Relaxed structures from a DFT study of Na on Ga's site at the threading mixed (a+c) dislocation in GaN (P63mc)

They can include metastable forms and reference structures, such as a clean host or a free molecule. Learned potentials proposed many of the starting structures, and made any amorphous part.

The defect in the perfect supercell (Ga335N336Na, charge +1, net moment 3 μB), relaxed in r2SCAN:
672
Lattice="17.5099 -19.2996 0 20.6935 19.2996 0 0 0 10.3674" pbc="T T T"
Ga 15.878 -14.661 0.013
Ga 19.142 -14.661 0.013
Ga 14.305 -11.924 0.001
Ga 20.715 -11.924 0
Ga 1.609 -0.975 0.013
Ga 36.594 -0.976 0.013
Ga 6.398 1.846 0
Ga 31.805 1.845 0
Ga 3.241 1.851 0.013
Ga 34.961 1.851 0.013
Ga 17.501 15.593 0
Ga 23.886 15.594 0
N 22.29 -14.701 1.95
N 11.139 -11.945 1.949
N 17.51 -11.943 1.949
N 23.881 -11.945 1.948
N 9.549 -9.189 1.947
N 12.731 -9.186 1.948
N 15.917 -9.187 1.948
N 19.103 -9.187 1.948
N 22.289 -9.186 1.948
N 25.471 -9.188 1.947
N 7.959 -6.434 1.947
N 11.141 -6.431 1.947
N 14.326 -6.431 1.947
N 17.51 -6.431 1.947
N 20.694 -6.431 1.947
N 23.878 -6.431 1.946
N 27.061 -6.432 1.946
N 30.244 -6.434 1.947
N 6.368 -3.678 1.948
N 9.551 -3.676 1.947
N 12.735 -3.675 1.946
N 15.918 -3.675 1.946
N 19.102 -3.675 1.946
N 22.285 -3.675 1.946
N 25.469 -3.675 1.946
N 28.652 -3.676 1.947
N 31.835 -3.678 1.948
N 4.779 -0.921 1.949
N 7.961 -0.919 1.948
N 11.144 -0.918 1.947
N 14.327 -0.918 1.946
N 17.51 -0.919 1.945
N 20.693 -0.919 1.945
N 23.876 -0.919 1.946
N 27.059 -0.919 1.947
N 30.242 -0.919 1.948
N 33.424 -0.921 1.949
N 9.556 1.839 1.948
N 12.737 1.839 1.946
N 15.919 1.838 1.945
N 19.102 1.838 1.945
N 22.284 1.838 1.945
N 25.466 1.838 1.946
N 28.648 1.839 1.948
N 7.963 4.598 1.948
N 11.145 4.596 1.947
N 14.327 4.595 1.946
N 17.51 4.595 1.945
N 20.693 4.594 1.945
N 23.876 4.595 1.946
N 27.058 4.596 1.947
N 30.24 4.597 1.949
N 33.423 4.598 1.95
N 9.554 7.354 1.947
N 12.736 7.352 1.946
N 15.918 7.351 1.946
N 19.101 7.351 1.946
N 22.284 7.351 1.946
N 25.467 7.352 1.946
N 28.65 7.353 1.947
N 11.144 10.11 1.946
N 14.326 10.107 1.946
N 17.51 10.107 1.947
N 20.693 10.106 1.947
N 23.876 10.107 1.947
N 27.06 10.108 1.947
N 15.917 12.862 1.948
N 19.101 12.862 1.948
N 22.285 12.862 1.948
N 25.469 12.862 1.948
N 20.693 15.618 1.95
N 15.912 -14.695 1.959
N 19.108 -14.695 1.958
N 14.319 -11.94 1.951
N 20.7 -11.94 1.951
N 1.596 -0.928 1.958
N 36.607 -0.929 1.958
N 3.194 1.84 1.958
N 6.376 1.841 1.951
N 31.827 1.841 1.951
N 35.009 1.839 1.958
N 17.508 15.614 1.951
N 23.879 15.615 1.951
N 17.51 -17.461 2.208
Ga 14.315 -15.617 2.593
Ga 17.51 -15.58 2.614
Ga 20.705 -15.616 2.593
Ga 12.727 -12.86 2.59
Ga 22.293 -12.859 2.59
Ga 15.912 -12.846 2.591
Ga 19.108 -12.846 2.591
Ga 11.139 -10.105 2.587
Ga 14.322 -10.098 2.589
Ga 17.51 -10.099 2.588
Ga 20.698 -10.098 2.589
Ga 23.881 -10.104 2.587
Ga 27.063 -10.108 2.586
Ga 9.551 -7.351 2.586
Ga 28.651 -7.353 2.585
Ga 12.734 -7.347 2.587
Ga 15.918 -7.346 2.586
Ga 19.103 -7.345 2.586
Ga 22.287 -7.346 2.586
Ga 25.47 -7.35 2.585
Ga 4.782 -4.604 2.589
Ga 7.963 -4.597 2.587
Ga 11.145 -4.593 2.586
Ga 14.327 -4.592 2.585
Ga 17.511 -4.591 2.585
Ga 20.694 -4.591 2.585
Ga 23.877 -4.593 2.585
Ga 27.058 -4.595 2.585
Ga 30.24 -4.598 2.586
Ga 3.198 -1.853 2.591
Ga 35.005 -1.853 2.591
Ga 6.376 -1.842 2.588
Ga 9.556 -1.839 2.586
Ga 12.738 -1.837 2.585
Ga 15.92 -1.836 2.585
Ga 19.102 -1.836 2.584
Ga 22.284 -1.837 2.584
Ga 25.466 -1.838 2.585
Ga 28.647 -1.84 2.586
Ga 31.827 -1.843 2.588
Ga 1.629 0.898 2.614
Ga 4.796 0.915 2.591
Ga 7.971 0.918 2.589
Ga 11.149 0.919 2.586
Ga 14.329 0.919 2.585
Ga 17.511 0.919 2.584
Ga 20.692 0.919 2.584
Ga 23.874 0.919 2.585
Ga 27.054 0.918 2.586
Ga 30.232 0.917 2.589
Ga 33.407 0.914 2.591
Ga 36.574 0.898 2.614
Ga 6.377 3.68 2.59
Ga 9.557 3.678 2.587
Ga 12.738 3.676 2.585
Ga 15.919 3.676 2.584
Ga 19.101 3.675 2.584
Ga 22.283 3.675 2.584
Ga 25.465 3.676 2.585
Ga 28.646 3.677 2.587
Ga 31.826 3.68 2.59
Ga 7.965 6.437 2.587
Ga 11.146 6.434 2.586
Ga 14.328 6.432 2.585
Ga 17.51 6.431 2.584
Ga 20.692 6.431 2.585
Ga 23.875 6.431 2.585
Ga 27.057 6.433 2.586
Ga 30.239 6.436 2.587
Ga 12.735 9.189 2.585
Ga 15.917 9.187 2.585
Ga 19.101 9.186 2.585
Ga 22.285 9.186 2.586
Ga 25.468 9.188 2.586
Ga 28.651 9.19 2.586
Ga 14.323 11.943 2.586
Ga 17.508 11.941 2.587
Ga 20.693 11.94 2.587
Ga 23.878 11.941 2.587
Ga 27.063 11.944 2.587
Ga 15.911 14.695 2.589
Ga 19.1 14.694 2.59
Ga 22.286 14.694 2.59
Ga 20.693 17.448 2.593
N 14.32 -15.619 4.541
N 20.7 -15.619 4.541
N 12.732 -12.863 4.543
N 15.915 -12.857 4.542
N 19.104 -12.856 4.542
N 22.288 -12.863 4.542
N 11.142 -10.107 4.54
N 14.325 -10.104 4.541
N 17.51 -10.105 4.541
N 20.695 -10.104 4.541
N 23.878 -10.107 4.54
N 27.061 -10.108 4.539
N 9.551 -7.351 4.539
N 25.469 -7.351 4.538
N 28.652 -7.352 4.538
N 12.734 -7.349 4.539
N 15.918 -7.349 4.539
N 19.102 -7.349 4.539
N 22.286 -7.349 4.539
N 4.779 -4.599 4.541
N 7.961 -4.596 4.54
N 11.143 -4.594 4.539
N 14.327 -4.594 4.538
N 17.51 -4.593 4.538
N 20.694 -4.593 4.538
N 23.877 -4.594 4.538
N 27.06 -4.595 4.538
N 30.242 -4.596 4.539
N 3.19 -1.845 4.542
N 6.37 -1.839 4.541
N 9.553 -1.838 4.539
N 12.736 -1.838 4.538
N 15.919 -1.837 4.537
N 19.102 -1.837 4.537
N 22.285 -1.837 4.537
N 25.468 -1.838 4.538
N 28.65 -1.839 4.539
N 31.833 -1.84 4.541
N 35.013 -1.845 4.541
N 4.785 0.917 4.541
N 7.965 0.919 4.541
N 11.146 0.919 4.539
N 14.328 0.919 4.537
N 17.51 0.919 4.537
N 20.693 0.919 4.537
N 23.875 0.919 4.538
N 27.058 0.919 4.539
N 30.239 0.918 4.541
N 33.418 0.917 4.542
N 6.371 3.678 4.542
N 9.553 3.677 4.539
N 12.736 3.676 4.538
N 15.919 3.676 4.537
N 19.101 3.676 4.537
N 22.284 3.676 4.537
N 25.467 3.676 4.538
N 28.65 3.676 4.54
N 31.832 3.677 4.542
N 7.961 6.435 4.54
N 11.144 6.433 4.538
N 14.327 6.433 4.538
N 17.51 6.432 4.537
N 20.693 6.432 4.538
N 23.876 6.433 4.538
N 27.059 6.433 4.539
N 30.242 6.434 4.54
N 12.734 9.19 4.538
N 15.917 9.189 4.538
N 19.101 9.189 4.538
N 22.285 9.189 4.538
N 25.469 9.189 4.539
N 28.652 9.19 4.539
N 14.324 11.945 4.539
N 17.509 11.945 4.539
N 20.693 11.945 4.54
N 23.878 11.945 4.54
N 27.062 11.946 4.539
N 15.914 14.7 4.541
N 19.101 14.7 4.542
N 22.286 14.701 4.542
N 20.693 17.454 4.541
N 17.51 -15.609 4.573
N 1.604 0.912 4.573
N 36.599 0.912 4.573
Ga 17.51 -17.461 5.18
Ga 15.9 -14.688 5.178
Ga 19.119 -14.688 5.178
Ga 22.297 -14.697 5.182
Ga 11.136 -11.943 5.179
Ga 14.319 -11.937 5.18
Ga 17.51 -11.938 5.181
Ga 20.701 -11.937 5.18
Ga 23.884 -11.942 5.179
Ga 9.548 -9.188 5.178
Ga 12.731 -9.184 5.178
Ga 15.917 -9.183 5.179
Ga 19.103 -9.183 5.179
Ga 22.29 -9.183 5.178
Ga 25.472 -9.187 5.178
Ga 7.96 -6.434 5.178
Ga 11.142 -6.431 5.178
Ga 14.326 -6.429 5.178
Ga 17.51 -6.428 5.177
Ga 20.695 -6.429 5.177
Ga 23.879 -6.43 5.177
Ga 27.061 -6.432 5.177
Ga 30.243 -6.436 5.177
Ga 6.371 -3.679 5.179
Ga 9.553 -3.676 5.178
Ga 12.736 -3.674 5.177
Ga 15.919 -3.673 5.177
Ga 19.102 -3.673 5.176
Ga 22.285 -3.674 5.176
Ga 25.468 -3.675 5.177
Ga 28.649 -3.677 5.178
Ga 31.831 -3.68 5.179
Ga 1.596 -0.942 5.178
Ga 4.783 -0.923 5.181
Ga 7.965 -0.92 5.179
Ga 11.147 -0.919 5.177
Ga 14.328 -0.918 5.176
Ga 17.511 -0.918 5.176
Ga 20.693 -0.918 5.176
Ga 23.875 -0.918 5.176
Ga 27.057 -0.919 5.177
Ga 30.238 -0.921 5.179
Ga 33.42 -0.923 5.181
Ga 36.606 -0.942 5.178
Ga 3.206 1.846 5.178
Ga 6.38 1.84 5.179
Ga 9.559 1.839 5.178
Ga 12.739 1.839 5.177
Ga 15.92 1.838 5.176
Ga 19.102 1.838 5.176
Ga 22.283 1.838 5.176
Ga 25.464 1.838 5.177
Ga 28.644 1.839 5.178
Ga 31.823 1.839 5.18
Ga 34.997 1.846 5.178
Ga 7.967 4.599 5.179
Ga 11.147 4.596 5.177
Ga 14.329 4.595 5.176
Ga 17.51 4.594 5.176
Ga 20.692 4.594 5.176
Ga 23.874 4.594 5.177
Ga 27.056 4.596 5.178
Ga 30.236 4.598 5.179
Ga 33.416 4.602 5.182
Ga 15.919 7.35 5.176
Ga 19.101 7.349 5.176
Ga 22.284 7.349 5.177
Ga 9.555 7.354 5.178
Ga 12.737 7.352 5.177
Ga 25.466 7.351 5.177
Ga 28.648 7.353 5.178
Ga 11.144 10.109 5.177
Ga 14.326 10.106 5.177
Ga 17.509 10.104 5.177
Ga 20.693 10.104 5.178
Ga 23.876 10.105 5.178
Ga 27.059 10.107 5.178
Ga 15.915 12.859 5.178
Ga 19.1 12.858 5.179
Ga 22.286 12.858 5.179
Ga 25.471 12.86 5.178
Ga 17.505 15.612 5.18
Ga 20.693 15.61 5.182
Ga 23.881 15.612 5.18
N 15.902 -14.693 7.125
N 19.118 -14.693 7.125
N 22.291 -14.701 7.136
N 11.139 -11.945 7.132
N 14.321 -11.941 7.133
N 17.51 -11.945 7.135
N 20.699 -11.941 7.133
N 23.881 -11.944 7.132
N 9.549 -9.189 7.131
N 12.731 -9.187 7.131
N 15.917 -9.188 7.132
N 19.102 -9.187 7.132
N 22.288 -9.186 7.131
N 25.471 -9.188 7.13
N 7.959 -6.433 7.131
N 11.141 -6.431 7.131
N 14.326 -6.431 7.131
N 17.51 -6.431 7.13
N 20.694 -6.431 7.13
N 23.878 -6.431 7.13
N 27.061 -6.432 7.13
N 30.244 -6.434 7.13
N 6.368 -3.677 7.132
N 9.551 -3.676 7.131
N 12.735 -3.675 7.13
N 15.918 -3.675 7.13
N 19.102 -3.675 7.13
N 22.285 -3.675 7.13
N 25.469 -3.675 7.13
N 28.652 -3.676 7.131
N 31.835 -3.678 7.132
N 1.593 -0.938 7.125
N 4.777 -0.919 7.135
N 7.961 -0.919 7.132
N 11.144 -0.918 7.13
N 14.327 -0.918 7.13
N 17.51 -0.919 7.129
N 20.693 -0.919 7.129
N 23.876 -0.919 7.129
N 27.059 -0.919 7.13
N 30.242 -0.919 7.132
N 33.426 -0.92 7.135
N 36.61 -0.938 7.125
N 3.201 1.847 7.125
N 6.375 1.84 7.132
N 9.555 1.839 7.131
N 12.737 1.839 7.13
N 15.919 1.838 7.129
N 19.102 1.838 7.129
N 22.284 1.838 7.129
N 25.466 1.838 7.13
N 28.648 1.839 7.131
N 31.828 1.84 7.133
N 35.002 1.847 7.125
N 7.963 4.597 7.132
N 11.145 4.596 7.13
N 14.328 4.595 7.129
N 17.51 4.595 7.129
N 20.693 4.594 7.129
N 23.875 4.595 7.13
N 27.058 4.595 7.13
N 30.24 4.597 7.132
N 33.422 4.599 7.136
N 9.553 7.354 7.13
N 12.736 7.352 7.13
N 15.918 7.351 7.129
N 19.101 7.351 7.13
N 22.284 7.351 7.13
N 25.467 7.352 7.13
N 28.65 7.353 7.131
N 11.144 10.11 7.13
N 14.326 10.107 7.13
N 17.509 10.107 7.13
N 20.693 10.106 7.13
N 23.876 10.107 7.131
N 27.06 10.108 7.131
N 15.917 12.862 7.131
N 19.101 12.862 7.132
N 22.285 12.862 7.132
N 25.469 12.863 7.131
N 17.507 15.616 7.132
N 20.693 15.617 7.136
N 23.879 15.616 7.133
N 17.51 -17.461 7.169
Ga 17.51 -15.589 7.734
Ga 1.621 0.903 7.734
Ga 36.582 0.902 7.734
Ga 14.316 -15.617 7.772
Ga 20.704 -15.617 7.772
Ga 12.727 -12.859 7.771
Ga 15.912 -12.851 7.77
Ga 19.108 -12.851 7.77
Ga 22.293 -12.858 7.771
Ga 11.139 -10.105 7.77
Ga 14.323 -10.099 7.769
Ga 17.51 -10.1 7.77
Ga 20.697 -10.099 7.769
Ga 23.881 -10.104 7.77
Ga 27.063 -10.108 7.769
Ga 9.551 -7.351 7.769
Ga 28.651 -7.353 7.769
Ga 12.734 -7.347 7.769
Ga 15.918 -7.346 7.769
Ga 19.102 -7.346 7.769
Ga 22.287 -7.346 7.769
Ga 25.47 -7.35 7.769
Ga 4.781 -4.603 7.769
Ga 7.963 -4.597 7.77
Ga 11.145 -4.593 7.769
Ga 14.327 -4.592 7.769
Ga 17.511 -4.591 7.769
Ga 20.694 -4.592 7.768
Ga 23.877 -4.593 7.768
Ga 27.058 -4.595 7.769
Ga 30.24 -4.598 7.769
Ga 3.193 -1.85 7.77
Ga 35.01 -1.851 7.77
Ga 6.375 -1.841 7.77
Ga 9.556 -1.839 7.769
Ga 12.738 -1.837 7.769
Ga 15.919 -1.836 7.768
Ga 19.102 -1.836 7.768
Ga 22.284 -1.837 7.768
Ga 25.466 -1.838 7.769
Ga 28.647 -1.84 7.769
Ga 31.828 -1.842 7.77
Ga 4.791 0.918 7.77
Ga 7.97 0.919 7.769
Ga 11.149 0.919 7.769
Ga 14.329 0.919 7.768
Ga 17.511 0.919 7.768
Ga 20.692 0.919 7.768
Ga 23.874 0.919 7.768
Ga 27.054 0.918 7.769
Ga 30.234 0.918 7.769
Ga 33.412 0.917 7.77
Ga 6.377 3.679 7.771
Ga 9.557 3.678 7.77
Ga 12.738 3.676 7.769
Ga 15.919 3.676 7.768
Ga 19.101 3.675 7.768
Ga 22.283 3.675 7.768
Ga 25.465 3.676 7.769
Ga 28.646 3.677 7.77
Ga 31.826 3.679 7.771
Ga 7.965 6.437 7.77
Ga 11.146 6.434 7.769
Ga 14.328 6.432 7.768
Ga 17.51 6.431 7.768
Ga 20.692 6.431 7.768
Ga 23.875 6.431 7.769
Ga 27.057 6.433 7.769
Ga 30.239 6.436 7.77
Ga 12.735 9.189 7.769
Ga 15.917 9.187 7.769
Ga 19.101 9.186 7.769
Ga 22.285 9.186 7.769
Ga 25.468 9.188 7.769
Ga 28.651 9.19 7.769
Ga 14.323 11.943 7.769
Ga 17.508 11.941 7.77
Ga 20.693 11.94 7.77
Ga 23.878 11.941 7.77
Ga 27.063 11.944 7.769
Ga 15.912 14.696 7.769
Ga 19.099 14.694 7.771
Ga 22.288 14.694 7.771
Ga 20.693 17.45 7.772
N 17.51 -15.351 9.647
N 1.827 0.783 9.646
N 36.375 0.783 9.646
N 14.319 -15.619 9.731
N 20.701 -15.619 9.731
N 12.728 -12.861 9.725
N 22.292 -12.86 9.725
N 15.904 -12.832 9.725
N 19.116 -12.832 9.725
N 11.141 -10.106 9.723
N 14.322 -10.097 9.723
N 17.51 -10.1 9.724
N 20.698 -10.097 9.723
N 23.879 -10.106 9.723
N 27.062 -10.108 9.722
N 9.551 -7.351 9.723
N 25.469 -7.35 9.722
N 28.651 -7.352 9.722
N 12.734 -7.347 9.722
N 15.918 -7.348 9.723
N 19.102 -7.348 9.723
N 22.287 -7.347 9.722
N 4.783 -4.604 9.723
N 7.962 -4.596 9.723
N 11.144 -4.594 9.722
N 14.327 -4.593 9.722
N 17.51 -4.593 9.722
N 20.693 -4.593 9.721
N 23.877 -4.593 9.721
N 27.059 -4.595 9.722
N 30.241 -4.597 9.723
N 3.206 -1.867 9.725
N 34.997 -1.867 9.725
N 6.375 -1.842 9.724
N 9.554 -1.838 9.723
N 12.736 -1.838 9.722
N 15.919 -1.837 9.721
N 19.102 -1.837 9.721
N 22.284 -1.837 9.721
N 25.467 -1.838 9.722
N 28.649 -1.839 9.723
N 31.828 -1.842 9.724
N 4.812 0.915 9.725
N 7.971 0.917 9.723
N 11.148 0.919 9.722
N 14.328 0.919 9.721
N 17.51 0.919 9.721
N 20.693 0.919 9.721
N 23.875 0.919 9.721
N 27.055 0.918 9.722
N 30.232 0.917 9.723
N 33.391 0.914 9.725
N 6.375 3.679 9.725
N 9.555 3.677 9.723
N 12.736 3.676 9.722
N 15.919 3.676 9.721
N 19.101 3.676 9.721
N 22.284 3.676 9.721
N 25.467 3.676 9.722
N 28.648 3.677 9.723
N 31.828 3.679 9.725
N 7.963 6.436 9.723
N 11.144 6.434 9.722
N 14.327 6.433 9.721
N 17.51 6.432 9.721
N 20.693 6.432 9.721
N 23.876 6.432 9.722
N 27.059 6.433 9.722
N 30.24 6.435 9.723
N 12.734 9.189 9.722
N 15.917 9.188 9.722
N 19.101 9.188 9.722
N 22.285 9.188 9.722
N 25.469 9.189 9.722
N 28.652 9.19 9.723
N 14.323 11.944 9.722
N 17.508 11.943 9.723
N 20.693 11.942 9.723
N 23.878 11.944 9.723
N 27.063 11.944 9.723
N 15.91 14.695 9.723
N 19.1 14.696 9.725
N 22.287 14.696 9.725
N 20.693 17.453 9.731
Na 17.509 -17.462 10.321
Ga 22.304 -14.693 10.365
Ga 11.132 -11.941 10.363
Ga 17.51 -11.93 10.364
Ga 23.888 -11.94 10.363
Ga 9.547 -9.188 10.362
Ga 12.727 -9.18 10.363
Ga 15.916 -9.18 10.363
Ga 19.104 -9.18 10.363
Ga 22.293 -9.18 10.363
Ga 25.473 -9.186 10.361
Ga 7.96 -6.435 10.362
Ga 11.141 -6.43 10.362
Ga 14.326 -6.428 10.361
Ga 17.51 -6.427 10.361
Ga 20.695 -6.428 10.361
Ga 23.879 -6.429 10.361
Ga 27.061 -6.432 10.361
Ga 30.242 -6.436 10.361
Ga 6.373 -3.682 10.363
Ga 9.554 -3.676 10.362
Ga 12.736 -3.674 10.361
Ga 15.919 -3.673 10.36
Ga 19.102 -3.673 10.36
Ga 22.285 -3.674 10.36
Ga 25.468 -3.675 10.361
Ga 28.649 -3.678 10.361
Ga 31.829 -3.683 10.363
Ga 4.79 -0.927 10.364
Ga 7.968 -0.92 10.363
Ga 11.148 -0.919 10.361
Ga 14.329 -0.918 10.36
Ga 17.511 -0.918 10.36
Ga 20.693 -0.918 10.36
Ga 23.875 -0.918 10.36
Ga 27.055 -0.919 10.361
Ga 30.235 -0.921 10.363
Ga 33.413 -0.927 10.364
Ga 9.564 1.84 10.363
Ga 12.74 1.839 10.361
Ga 15.92 1.838 10.36
Ga 19.102 1.838 10.36
Ga 22.283 1.838 10.36
Ga 25.463 1.838 10.361
Ga 28.639 1.84 10.363
Ga 7.971 4.601 10.363
Ga 11.149 4.597 10.361
Ga 14.329 4.595 10.36
Ga 17.511 4.594 10.36
Ga 20.692 4.594 10.36
Ga 23.874 4.594 10.36
Ga 27.054 4.596 10.361
Ga 30.233 4.6 10.363
Ga 33.409 4.606 10.365
Ga 15.919 7.35 10.36
Ga 19.101 7.348 10.36
Ga 22.284 7.349 10.36
Ga 9.557 7.355 10.361
Ga 12.737 7.351 10.361
Ga 25.466 7.351 10.361
Ga 28.647 7.354 10.362
Ga 11.144 10.11 10.361
Ga 14.325 10.105 10.361
Ga 17.509 10.103 10.361
Ga 20.693 10.102 10.361
Ga 23.876 10.104 10.361
Ga 27.06 10.106 10.362
Ga 15.914 12.854 10.363
Ga 19.101 12.854 10.363
Ga 22.285 12.854 10.363
Ga 25.472 12.855 10.363
Ga 20.693 15.601 10.365
